Relaxed structures: amorphous Si89B6Ca5 oxynitride with 68% N

A learned potential made each cell by melting and quenching, and DFT then relaxed it at 0 K.

A cell of the glass, with its volume free (B2Ca2N40O19Si37), relaxed in r2SCAN+rVV10:
100
Lattice="10.6046 0 0 0 10.6046 0 0 0 10.6046" pbc="T T T"
Ca 6.942 1.538 0.04
Si 2.42 1.195 0.165
B 6.17 4.284 0.212
N 8.493 6.125 0.181
N 5.666 5.707 0.262
Si 7.723 9.113 0.532
O 1.837 2.704 0.675
N 2.887 6.293 1.132
N 6.912 3.588 1.199
N 6.608 10.172 1.222
Si 1.274 5.886 1.263
O 3.101 0.384 1.354
Si 9.003 6.709 1.726
N 0.159 7.093 1.865
N 7.811 8.008 1.932
Si 2.311 3.387 2.23
N 3.965 3.628 2.401
Si 7.479 4.476 2.473
N 1.234 4.638 2.529
Si 6.394 9.078 2.503
N 9.02 5.126 2.572
O 4.737 8.46 2.758
Si 3.007 0.662 2.933
Ca 4.327 5.942 3.008
N 1.98 2.009 3.15
N 4.621 0.972 3.525
Si 4.674 2.671 3.526
Si 10.418 4.766 3.523
Si 0.667 7.415 3.544
N 6.506 4.999 3.646
N 2.281 9.986 3.692
Si 3.448 8.724 3.926
O 10.524 8.809 3.933
O 6.723 9.769 3.937
N 2.381 7.349 4.159
O 10.589 6.17 4.317
N 10.395 3.375 4.462
Si 1.089 2.248 4.554
Si 0.76 10.017 4.604
Si 5.507 10.557 4.708
N 10.575 0.924 4.759
O 7.886 2.491 4.831
N 5.003 3.175 5.075
O 5.453 6.718 5.131
Si 6.716 5.659 5.157
N 4.463 9.286 5.208
Si 9.428 2.202 5.263
O 3.166 5.068 5.395
O 7.922 6.573 5.74
N 2.169 2.549 5.82
Si 2.398 6.505 5.822
N 6.103 0.918 5.912
Si 6.53 2.671 5.861
Si 3.58 3.594 5.945
Si 5.009 7.95 6.135
O 1.213 9.496 6.054
O 6.747 4.434 6.316
N 1.02 6.292 6.664
N 3.554 7.379 6.756
O 9.713 2.282 6.868
Si 7.766 7.272 7.223
N 6.295 8.279 7.215
N 9.268 8.228 7.322
Si 6.861 0.808 7.417
Si 2.263 2.167 7.489
N 7.104 2.491 7.491
O 8.13 10.42 7.46
N 3.779 3.063 7.566
B 9.244 9.63 7.574
Si 1.361 9.87 7.619
Si 0.25 7.324 7.669
N 2.584 0.48 7.774
N 10.414 10.349 8.132
Si 7.262 4.143 8.168
Si 3.137 7.848 8.34
Si 9.912 2.716 8.413
N 7.225 5.971 8.357
N 1.524 8.376 8.414
N 1.071 2.886 8.605
Si 4.072 0.227 8.691
N 5.864 0.202 8.655
Si 5.867 9.034 8.714
N 8.964 4.074 8.8
O 10.17 6.585 8.902
N 4.136 9.141 8.894
Si 4.351 3.173 9.164
O 3.787 6.668 9.186
N 5.985 3.62 9.474
O 9.392 1.638 9.608
Si 10.167 0.18 9.744
Si 9.646 5.363 9.745
N 3.78 1.57 9.78
N 6.917 8.267 9.839
Si 1.656 3.852 9.916
N 3.307 4.266 9.937
Si 6.992 6.541 9.979
O 1.05 0.401 10.396
N 0.543 4.941 10.544
Si 3.905 5.801 10.517
O 9.121 9.849 10.585

A cell of the glass, with its volume free (B3Ca2N41O19Si37), relaxed in r2SCAN+rVV10:
102
Lattice="10.8042 0 0 0 10.8042 0 0 0 10.8042" pbc="T T T"
N 9.177 0.654 0.196
N 5.984 1.158 0.192
Si 10.005 4.166 0.213
N 4.947 3.938 0.346
N 3.202 5.827 0.852
O 6.995 7.889 0.949
Si 3.183 9.378 0.925
N 0.642 6.814 0.982
N 4.911 9.361 1.003
N 8.502 4.089 1.093
N 3.252 0.356 1.231
Si 7.546 5.546 1.229
Si 4.971 0.253 1.326
N 0.557 4.122 1.271
Si 1.672 5.437 1.265
Si 8.551 8.056 1.281
Si 4.451 5.09 1.637
Si 9.292 0.341 1.883
O 8.666 6.559 1.95
N 6.07 5.607 2.076
O 2.361 8.557 2.084
N 8.956 9.443 2.169
Si 1.172 7.462 2.427
N 8.273 1.572 2.452
Si 8.466 3.315 2.634
O 5.47 0.867 2.726
Si 0.414 3.94 2.994
N 10.647 0.179 3.076
N 1.525 5.698 3.13
Si 6.763 1.722 3.21
N 6.819 3.419 3.316
N 4.15 4.896 3.462
N 1.383 2.71 3.566
N 9.667 3.923 3.618
Si 5.903 4.876 3.648
Si 9.924 9.435 3.595
N 0.125 8.039 3.653
Si 1.031 1.17 3.799
Si 2.799 5.521 4.361
N 7.005 1.137 4.722
O 6.276 8.404 4.735
O 1.829 0.33 4.936
N 8.905 9.534 4.976
N 6.461 5.549 5.052
Si 0.619 7.246 5.11
N 2.346 7.2 5.185
Si 7.913 0.007 5.516
O 4.283 1.279 5.51
Ca 8.619 4.715 5.551
O 0.018 5.741 5.564
Si 6.737 7.053 5.609
N 2.269 4.636 5.758
Si 5.839 1.281 5.942
N 3.863 9.54 5.884
Si 3.069 0.277 6.008
Si 5.499 9.196 5.955
B 0.898 4.897 6.201
O 10.729 8.139 6.242
O 8.988 0.889 6.412
N 8.195 7.151 6.44
Si 9.173 8.499 6.35
Si 2.829 8.277 6.473
N 6.433 10.483 6.526
N 6.185 2.737 6.777
O 5.542 7.639 6.789
B 2.284 3.93 7.022
O 1.815 9.345 7.259
N 0.783 4.117 7.412
O 2.68 0.951 7.465
N 3.424 3.291 7.656
Si 5.08 3.763 7.667
N 8.681 3.849 7.738
O 8.89 9.431 7.709
Si 9.086 0.259 7.899
N 3.24 7.556 7.98
Si 7.472 2.733 8.056
B 3.215 1.95 8.238
N 5.251 5.386 8.321
Si 4.809 7.082 8.277
Si 10.189 4.097 8.532
O 10.503 0.546 8.59
N 7.853 1.171 8.73
Si 1.978 8.576 8.777
Ca 8.003 7.223 8.864
N 0.623 7.737 9.031
N 6.062 3.206 9.12
N 5.679 7.785 9.449
N 3.606 1.673 9.602
N 10.256 2.958 9.818
N 10.09 5.416 9.786
Si 5.813 4.776 9.881
Si 10.449 1.315 10.032
N 2.579 9.609 10.093
O 7.17 9.816 10.241
Si 7.515 0.588 10.315
Si 5.045 2.423 10.338
Si 10.706 7 10.257
O 7.099 5.623 10.4
Si 2.588 0.536 10.47
O 9.328 7.917 10.648
O 1.08 1.047 10.701
Si 6.039 8.704 10.736

A cell of the glass, with its volume free (B2Ca2N40O19Si37), relaxed in r2SCAN+rVV10:
100
Lattice="10.6901 0 0 0 10.6901 0 0 0 10.6901" pbc="T T T"
N 1.503 0.621 0.022
Si 10.673 1.352 0.23
Si 4.923 2.351 0.337
N 10.001 8.557 0.399
Si 3.033 6.696 0.708
Si 8.642 9.632 0.689
Si 2.746 1.519 0.803
N 9.326 0.535 0.894
N 3.351 4.975 0.854
O 4.326 0.93 1.057
Ca 0.743 4.818 1.111
Ca 5.548 9.405 1.286
N 10.656 2.584 1.492
N 5.357 3.494 1.524
N 1.565 7.194 1.627
N 4.017 7.778 1.587
B 4.293 4.5 1.826
Si 10.571 7.598 1.765
N 9.782 6.116 1.873
N 7.763 9.091 2.007
Si 9.212 1.711 2.126
O 7.729 2.343 2.322
O 7.379 5.011 2.269
O 2.251 9.775 2.376
N 2.326 1.488 2.545
Si 6.694 3.598 2.615
Si 2.682 8.172 2.58
B 2.916 0.145 2.864
Si 0.802 2.203 2.992
Si 8.626 5.752 3.001
O 4.239 5.055 3.111
N 10.347 8.542 3.237
Si 8.572 8.695 3.437
O 4.178 10.509 3.444
N 10.061 1.355 3.579
N 1.191 3.724 3.745
N 8.149 7.117 4.094
N 6.158 3.626 4.24
N 2.374 7.943 4.277
N 9.154 4.736 4.397
O 8.383 9.986 4.446
Si 4.78 4.631 4.586
Si 0.618 7.984 4.573
Si 0.16 4.804 4.736
Si 9.141 0.666 4.847
Si 4.721 10.48 4.991
N 0.066 6.483 5.115
O 5.51 1.165 5.161
Si 2.065 3.354 5.225
Si 9.013 6.254 5.32
Si 6.509 2.434 5.43
O 1.863 1.764 5.544
N 3.686 3.665 5.488
O 5.647 9.223 5.478
N 8.088 1.872 5.572
O 4.93 5.863 5.669
Si 2.577 8.597 5.892
N 0.872 8.938 6.02
N 3.351 10.191 5.976
O 1.038 4.299 6.085
N 9.988 0.498 6.296
Si 2.606 0.879 6.697
O 5.984 3.148 6.82
Si 9.028 1.729 7.02
N 8.583 6.169 6.966
Si 4.371 3.388 7.079
N 2.99 7.378 7.132
Si 6.047 9.096 7.08
Si 0.258 10.087 7.098
Si 4.422 6.309 7.206
N 7.731 8.858 7.291
O 9.947 3.034 7.354
N 3.725 1.868 7.555
N 5.742 7.392 7.643
N 1.538 0.265 7.839
Si 7.46 7.225 7.777
N 5.759 10.521 7.994
N 4.096 4.733 8.133
N 8.252 0.914 8.276
Si 8.499 9.861 8.419
Si 9.484 6.096 8.496
N 10.11 9.555 8.517
Si 4.6 0.886 8.626
Si 2.004 7.28 8.594
N 0.257 6.936 8.689
Si 10.657 3.482 8.762
Si 6.893 0.572 9.18
O 1.458 4.033 9.176
O 8.219 6.908 9.221
O 9.652 4.671 9.252
Si 2.057 10.387 9.369
N 1.747 8.745 9.489
O 3.66 10.562 9.459
O 10.341 2.15 9.587
Si 0.065 8.416 9.589
N 5.772 1.713 9.696
Si 3.069 4.524 9.707
N 2.787 6.312 9.725
N 7.592 9.863 9.979
N 3.37 2.76 10.412

A cell of the glass, with its volume free (B2Ca2N40O19Si37), relaxed in r2SCAN+rVV10:
100
Lattice="10.7601 0 0 0 10.7601 0 0 0 10.7601" pbc="T T T"
O 7.462 7.152 0.304
Si 8.6 8.274 0.483
Si 6.868 2.873 0.602
Si 6.483 5.9 0.582
Si 4.095 10.036 0.733
N 7.367 4.493 1.037
Si 10.53 3.734 1.098
N 10.231 7.82 1.104
O 1.224 2.994 1.179
Si 2.461 4.105 1.181
O 0.037 5.337 1.206
O 4.295 0.831 1.25
N 4.061 3.551 1.359
O 8.04 9.407 1.514
O 2.719 9.724 1.608
O 5.314 6.225 1.692
N 5.274 9.107 1.651
Ca 10.372 10.377 1.852
N 6.338 2.184 2.124
Si 4.545 2.142 2.176
Si 10.352 6.552 2.23
N 9.501 3.521 2.516
Si 8.202 4.692 2.517
Si 5.014 7.597 2.475
Si 6.716 9.308 2.546
N 2.146 4.751 2.757
N 8.773 6.3 2.769
O 3.466 7.607 3.013
Si 2.711 9.087 3.09
O 1.068 9.158 3.215
Si 7.178 1.449 3.391
N 6.469 7.8 3.408
N 8.935 1.13 3.523
N 3.602 2.141 3.738
N 0.566 6.706 3.658
N 6.908 10.537 3.661
B 1.522 5.586 3.813
Si 9.892 2.508 3.87
Si 2.242 3.4 3.878
N 7.203 4.902 3.906
Si 7.596 6.659 4
N 0.839 2.346 4.092
N 9.375 9.037 4.186
Si 0.156 8.371 4.341
N 3.282 9.825 4.497
Si 8.451 10.389 4.523
N 6.729 2.326 4.845
Si 3.756 0.731 4.949
N 1.828 4.788 5.014
Si 7.341 3.851 5.183
O 9.114 3.282 5.329
O 7.852 6.918 5.594
O 10.343 0.902 5.726
Si 1.024 1.648 5.7
N 0.886 8.869 5.817
N 5.053 0.452 5.938
N 2.347 0.734 6.022
Si 2.341 9.745 6.003
N 7.932 0.185 6.16
Si 6.467 1.236 6.177
Si 1.064 4.612 6.513
N 6.756 4.688 6.571
N 0.81 2.947 6.757
B 10.709 8.836 6.931
Si 9.37 0.535 7.015
Si 9.89 3.257 6.965
N 10.154 4.933 7.021
Si 7.142 6.383 6.97
O 10.222 7.608 7.212
O 2.946 9.196 7.437
Si 5.634 3.854 7.525
N 6.243 2.294 7.607
N 5.87 7.243 7.597
O 1.759 5.446 7.676
N 10.311 10.049 7.668
Ca 5.304 9.569 7.76
N 9.293 2.005 7.978
N 4.321 4.746 8.021
Si 9.811 6.265 7.997
O 8.221 6.24 8.19
Si 4.978 6.402 8.69
Si 2.841 5.405 8.818
O 6.504 0.08 8.973
N 3.387 7.017 9.031
Si 2.802 8.691 9.09
Si 6.49 1.629 9.213
O 10.597 6.279 9.44
Si 10.477 9.948 9.363
N 1.12 8.797 9.573
Si 9.442 1.896 9.779
N 9.324 8.725 9.798
N 3.902 9.64 9.894
N 5.539 5.472 10.043
N 5.561 2.765 10.161
Si 10.719 7.719 10.191
N 10.349 0.575 10.271
N 7.831 1.962 10.308
N 2.812 4.539 10.278
O 9.991 3.335 10.395
Si 4.508 4.049 10.492

A cell of the glass, with its volume free (B3Ca2N41O19Si37), relaxed in r2SCAN+rVV10:
102
Lattice="10.562 0 0 0 10.562 0 0 0 10.562" pbc="T T T"
B 0.81 1.468 0.149
O 6.321 9.809 0.11
N 6.534 6.407 0.271
B 10.346 5.968 0.375
N 1.804 0.475 0.589
Si 8.821 2.146 0.777
N 3.886 5.788 0.834
Si 9.368 8.128 0.83
Si 5.808 0.627 0.998
N 10.231 1.205 1.049
N 7.374 1.369 1.32
B 6.695 7.296 1.399
O 8.983 3.611 1.527
N 7.934 7.968 1.683
N 0.232 8.655 1.664
Si 0.648 10.397 1.69
N 10.12 6.134 1.882
Si 9.962 4.538 2.403
Si 3.47 5.991 2.37
O 5.799 7.797 2.38
N 5.371 0.761 2.707
O 0.896 3.879 2.74
Si 0.431 7.325 2.803
N 2.034 6.694 2.928
Si 7.096 1.109 3.016
Si 7.199 8.579 3.075
O 1.19 10.467 3.236
N 7.551 10.165 3.696
N 3.893 5.37 3.886
N 7.442 2.4 4.006
N 9.466 4.42 4.035
Si 4.547 0.884 4.234
N 6.694 5.162 4.232
Si 0.467 3.725 4.335
O 10.418 7.57 4.296
N 3.035 1.695 4.397
Si 7.907 3.984 4.44
Si 1.567 0.813 4.498
Si 2.363 6.004 4.508
N 7.677 7.91 4.495
N 0.418 2.098 4.781
O 4.403 9.993 5.04
Si 5.128 5.177 5.072
N 1.356 4.851 5.296
Si 7.163 6.545 5.265
N 5.189 2.009 5.442
O 2.671 7.294 5.406
Si 7.691 9.566 5.394
Si 6.924 2.189 5.649
Si 3.6 2.683 5.814
Si 9.781 7.613 5.879
O 5.661 6.456 5.973
N 1.354 0.122 6.123
N 7.409 0.696 6.238
N 7.754 3.634 6.181
N 9.181 9.269 6.243
N 4.253 4.262 6.298
N 8.563 6.32 6.255
O 6.442 8.899 6.295
Si 0.669 1.736 6.408
Si 4.92 9.36 6.452
N 0.512 7.018 6.822
N 2.109 2.619 6.911
Si 0.869 5.351 6.968
Si 2.316 7.415 6.998
Si 8.557 4.849 7.141
O 4.031 8.199 7.125
N 9.89 1.636 7.4
Si 9.315 10.498 7.521
N 10.184 4.322 7.632
O 5.204 10.416 7.749
Si 6.625 0.717 7.772
N 2.402 5.79 7.788
Si 1.545 10.091 7.765
Si 3.785 4.771 7.919
O 1.997 8.566 8.14
O 0.046 9.988 8.407
N 6.255 2.264 8.463
N 7.927 0.012 8.578
N 2.651 0.545 8.633
Si 2.323 2.243 8.569
Si 10.055 2.837 8.649
N 7.66 5.069 8.632
N 3.604 3.322 8.923
O 4.761 5.725 8.903
O 7.399 8.009 9.06
Ca 5.096 8.18 9.146
Si 7.215 3.502 9.289
N 0.9 2.399 9.577
Si 4.956 2.546 9.608
Si 7.838 6.483 9.626
N 8.705 2.758 9.713
Si 7.693 9.494 9.788
Ca 2.163 7.039 10.055
Si 3.168 0.051 10.219
N 9.39 6.822 10.224
N 5.902 3.757 10.421
O 0.824 5.366 10.444
O 3.517 9.057 10.402
N 4.536 1.165 10.539
Si 5.23 5.332 10.511
O 9.079 9.487 10.561
